Relaxed surfaces of Hf3GeO8 (I-42m)

Miller indices refer to the conventional cell with roughly a = 5.0 Å, c = 10.4 Å. A slab's termination, or an adsorbate's site, needn't be the most stable one. Unless it was free, the lattice is the bulk crystal's, which may come from another functional.

A (001) slab with GeHfO4 beyond the crystal's formula (Ge3Hf7O20), relaxed in r2SCAN+rVV10:
30
Lattice="4.974 0 0 0 4.974 0 0 0 27.2598" pbc="T T F"
O 1.167 1.167 7.535
O 3.807 3.807 7.535
Ge 0 0 8.219
Hf 2.487 2.487 8.479
O 3.9 1.074 9.196
O 1.074 3.9 9.196
O 1.533 1.533 10.14
O 3.441 3.441 10.14
Hf 2.487 0 11.014
Hf 0 2.487 11.014
O 4 0.974 11.929
O 0.974 4 11.929
O 1.41 1.41 12.728
O 3.564 3.564 12.728
Hf 0 0 13.63
Ge 2.487 2.487 13.63
O 3.564 1.41 14.532
O 1.41 3.564 14.532
O 0.974 0.974 15.331
O 4 4 15.331
Hf 2.487 0 16.245
Hf 0 2.487 16.245
O 3.441 1.533 17.12
O 1.533 3.441 17.12
O 1.074 1.074 18.063
O 3.9 3.9 18.063
Hf 2.487 2.487 18.781
Ge 0 0 19.041
O 3.807 1.167 19.725
O 1.167 3.807 19.725

A (001) slab with Hf2O4 beyond the crystal's formula (Ge2Hf8O20), relaxed in r2SCAN+rVV10:
30
Lattice="4.974 0 0 0 4.974 0 0 0 27.2873" pbc="T T F"
O 1.149 1.149 7.488
O 3.826 3.826 7.488
Hf 2.487 0 8.432
Hf 0 2.487 8.432
O 3.489 1.485 9.318
O 1.485 3.489 9.318
O 1.079 1.079 10.146
O 3.895 3.895 10.146
Ge 0 0 11.043
Hf 2.487 2.487 11.029
O 3.897 1.077 11.951
O 1.077 3.897 11.951
O 1.511 1.511 12.712
O 3.463 3.463 12.712
Hf 2.487 0 13.644
Hf 0 2.487 13.644
O 3.998 0.976 14.575
O 0.976 3.998 14.575
O 1.41 1.41 15.337
O 3.564 3.564 15.337
Ge 2.487 2.487 16.244
Hf 0 0 16.258
O 3.566 1.408 17.142
O 1.408 3.566 17.142
O 1.002 1.002 17.97
O 3.972 3.972 17.97
Hf 2.487 0 18.856
Hf 0 2.487 18.856
O 3.636 1.339 19.799
O 1.339 3.636 19.799

A (001) slab with Ge2Hf2O10 beyond the crystal's formula (Ge6Hf14O42), relaxed in r2SCAN+rVV10:
62
Lattice="4.974 0 0 0 9.9481 0 0 0 32.4889" pbc="T T F"
O 0.537 4.584 9.431
O 1.48 3.631 9.883
O 3.842 1.343 10.117
O 3.491 6.521 10.056
O 1.063 9.014 10.121
Ge 4.633 5.419 10.77
Ge 4.933 0.205 10.877
Hf 2.567 2.587 11.095
Hf 2.305 7.751 11.101
O 0.836 6.362 11.732
O 3.836 4.171 11.761
O 3.776 9.125 11.822
O 1.066 1.243 11.861
O 1.503 3.644 12.676
O 3.489 1.709 12.801
O 3.348 6.653 12.761
O 1.441 8.614 12.793
Hf 2.633 0.059 13.637
Hf 0.17 2.502 13.636
Hf 2.631 4.985 13.636
Hf 0.047 7.434 13.634
O 4.131 4.015 14.546
O 1.08 5.957 14.532
O 4.094 8.985 14.55
O 1.095 0.999 14.568
O 3.677 1.402 15.346
O 1.553 3.569 15.323
O 3.689 6.394 15.342
O 1.512 8.533 15.345
Hf 0.121 0 16.244
Hf 0.13 4.974 16.244
Ge 2.6 7.476 16.238
Ge 2.6 2.473 16.25
O 1.512 1.415 17.144
O 3.689 3.554 17.147
O 3.677 8.546 17.142
O 1.553 6.379 17.166
O 4.094 0.963 17.939
O 4.131 5.933 17.943
O 1.095 8.949 17.921
O 1.08 3.991 17.957
Hf 0.047 2.514 18.855
Hf 2.631 4.963 18.853
Hf 0.17 7.447 18.852
Hf 2.633 9.889 18.852
O 1.441 1.334 19.696
O 3.348 3.295 19.728
O 3.489 8.239 19.688
O 1.503 6.304 19.813
O 1.066 8.706 20.628
O 3.776 0.823 20.667
O 3.836 5.777 20.727
O 0.836 3.586 20.757
Hf 2.305 2.197 21.388
Hf 2.567 7.361 21.394
Ge 4.933 9.744 21.612
Ge 4.633 4.529 21.719
O 1.063 0.934 22.368
O 3.491 3.427 22.433
O 3.842 8.605 22.372
O 1.48 6.317 22.606
O 0.537 5.364 23.058

A (001) slab with Ge2Hf2O6 beyond the crystal's formula (Ge4Hf8O22), relaxed in r2SCAN+rVV10:
34
Lattice="4.974 0 0 0 4.974 0 0 0 30.6045" pbc="T T F"
Ge 0.491 4.609 7.891
O 1.647 3.46 8.804
O 1.217 0.976 9.106
O 4.127 3.889 9.117
Hf 0.293 2.528 10.135
Hf 2.572 4.817 10.145
O 4.033 1.076 10.901
O 1.081 4.014 11.254
O 1.479 1.511 11.75
O 3.577 3.647 11.774
Hf 0.012 0.111 12.691
Ge 2.494 2.602 12.722
O 3.608 1.542 13.595
O 1.453 3.639 13.716
O 1.026 1.082 14.311
O 4.025 4.113 14.379
Hf 2.474 0.063 15.321
Hf 0.013 2.55 15.284
O 3.436 1.626 16.226
O 1.461 3.569 16.293
O 1.034 1.152 16.888
O 3.853 4.029 17.009
Ge 4.967 0.115 17.882
Hf 2.475 2.598 17.913
O 3.884 1.16 18.83
O 1.008 3.998 18.854
O 1.406 1.527 19.351
O 3.428 3.563 19.703
Hf 2.195 0.04 20.469
Hf 4.889 2.33 20.46
O 3.334 1.402 21.488
O 1.27 3.463 21.498
O 0.84 0.973 21.801
Ge 1.996 2.122 22.713

A (001) slab with Ge2Hf2O12 beyond the crystal's formula (Ge6Hf14O44), relaxed in r2SCAN+rVV10:
64
Lattice="4.974 0 0 0 9.9481 0 0 0 28.7202" pbc="T T F"
O 0.381 0.495 7.029
O 4.593 9.453 7.029
O 3.511 1.409 8.239
O 1.463 8.539 8.239
O 1.273 3.705 8.259
O 3.701 6.243 8.259
Ge 2.408 2.562 8.99
Ge 2.566 7.386 8.99
Hf 0 0 9.165
Hf 0 4.974 9.245
O 1.344 1.464 9.935
O 3.631 8.485 9.935
O 3.522 3.596 9.965
O 1.452 6.352 9.965
O 3.981 0.947 10.821
O 0.993 9.001 10.821
O 0.948 4.003 10.899
O 4.026 5.945 10.899
Hf 4.959 2.456 11.734
Hf 0.015 7.492 11.734
Hf 2.487 0 11.753
Hf 2.487 4.974 11.766
O 1.516 1.517 12.654
O 3.475 3.459 12.675
O 1.499 6.49 12.675
O 3.458 8.431 12.654
O 3.908 1.076 13.432
O 1.066 8.872 13.432
O 1.097 3.909 13.478
O 3.877 6.039 13.478
Ge 0 0 14.356
Hf 2.491 2.487 14.36
Ge 0 4.974 14.364
Hf 2.483 7.461 14.36
O 1.097 1.065 15.243
O 3.877 8.883 15.243
O 3.908 3.898 15.288
O 1.066 6.05 15.288
O 3.475 1.515 16.045
O 1.499 8.433 16.045
O 1.516 3.457 16.066
O 3.458 6.491 16.066
Hf 2.487 0 16.954
Hf 4.959 2.518 16.987
Hf 2.487 4.974 16.967
Hf 0.015 7.43 16.987
O 0.948 0.971 17.821
O 4.026 8.977 17.821
O 3.981 4.027 17.9
O 0.993 5.921 17.9
O 3.522 1.378 18.756
O 1.344 3.511 18.785
O 3.631 6.438 18.785
O 1.452 8.57 18.756
Hf 0 0 19.475
Hf 0 4.974 19.555
Ge 2.408 2.412 19.73
Ge 2.566 7.536 19.73
O 1.273 1.269 20.461
O 3.511 3.565 20.481
O 1.463 6.383 20.481
O 3.701 8.679 20.461
O 0.381 4.479 21.691
O 4.593 5.47 21.691

A (001) slab with GeHfO2 beyond the crystal's formula (Ge6Hf16O42), relaxed in r2SCAN+rVV10:
64
Lattice="4.974 0 0 0 9.9481 0 0 0 30.6045" pbc="T T F"
Ge 4.738 9.748 7.903
O 3.485 8.634 8.675
O 3.876 1.214 9.128
O 1.39 3.485 9.15
O 3.572 6.021 9.077
O 0.975 8.873 9.156
Hf 4.677 7.416 9.987
Hf 2.412 4.887 10.13
Hf 2.573 9.813 10.142
Hf 0.066 2.488 10.202
O 0.926 6.005 10.867
O 1.1 1.025 11.026
O 3.969 3.958 11.036
O 4.026 8.911 11.189
O 3.525 6.404 11.743
O 3.627 1.424 11.799
O 1.423 3.583 11.824
O 1.55 8.623 11.777
Hf 0.085 0.006 12.712
Ge 2.54 2.496 12.7
Hf 0.006 5.025 12.662
Ge 2.54 7.516 12.723
O 3.591 3.585 13.623
O 1.401 6.439 13.553
O 1.475 1.453 13.651
O 3.635 8.526 13.69
O 4.001 5.974 14.327
O 1.063 8.973 14.343
O 4.063 0.983 14.397
O 0.995 4.048 14.367
Hf 2.55 0 15.334
Hf 0.063 2.515 15.301
Hf 2.55 4.946 15.304
Hf 0.063 7.461 15.271
O 3.482 3.413 16.237
O 1.576 6.478 16.208
O 1.514 1.487 16.278
O 3.55 8.436 16.261
O 1.148 8.883 16.915
O 1.104 3.876 16.981
O 3.962 6.008 16.953
O 3.888 1.022 17.052
Hf 2.493 2.436 17.943
Ge 0.053 4.965 17.904
Hf 2.572 7.455 17.892
Ge 0.053 9.893 17.882
O 3.91 3.878 18.78
O 1.14 6.037 18.806
O 4.037 8.786 18.828
O 1.038 1.057 18.861
O 1.539 8.499 19.416
O 1.482 3.504 19.569
O 3.587 6.436 19.579
O 3.413 1.456 19.738
Hf 2.553 4.973 20.402
Hf 4.899 2.574 20.475
Hf 0.086 7.597 20.463
Hf 2.19 0.045 20.617
O 3.462 8.536 21.449
O 1.085 1.44 21.528
O 3.877 3.976 21.455
O 1.389 6.247 21.476
O 0.998 8.775 21.929
Ge 2.251 7.661 22.702
